Relaxed point defects in MnReHf4Ir2 (R-3m)

Each is one defect in a periodic cell, named by the atoms that it adds and removes. Nearby atoms may have rearranged, and its site needn't be the most stable one. Unless it was free, the lattice is the bulk crystal's, which may come from another functional.

One interstitial O atom (Hf12Ir6Mn3ORe3), relaxed in r2SCAN with the lattice free:
25
Lattice="0.0411 -7.9354 -0.0346 -0.0018 -10.548 7.4531 -6.8526 -11.8676 0.0001" pbc="T T T"
Mn -2.536 -11.768 0.152
Hf -0.025 -5.303 0.846
Hf -4.604 -13.227 0.872
Hf -2.317 -9.245 0.87
Ir -4.609 -18.479 1.798
Ir -2.293 -14.535 1.795
Ir -0.021 -10.597 1.784
Hf -4.587 -15.858 2.72
Hf -2.317 -11.901 2.743
Hf -0.008 -7.946 2.677
Re -4.577 -13.235 3.685
Re -2.301 -9.243 3.701
Re -0.034 -5.318 3.685
Hf -4.552 -18.483 4.615
Hf -2.291 -14.547 4.644
Hf -0.009 -10.625 4.618
Ir -6.682 -19.922 5.38
Ir -4.579 -23.792 5.551
Ir -2.284 -19.812 5.565
Hf -4.574 -21.142 6.501
Hf -2.291 -17.155 6.498
Hf -0.03 -13.245 6.494
O -1.244 -15.151 6.551
Mn -4.613 -18.478 7.409
Mn -0.044 -10.575 7.397
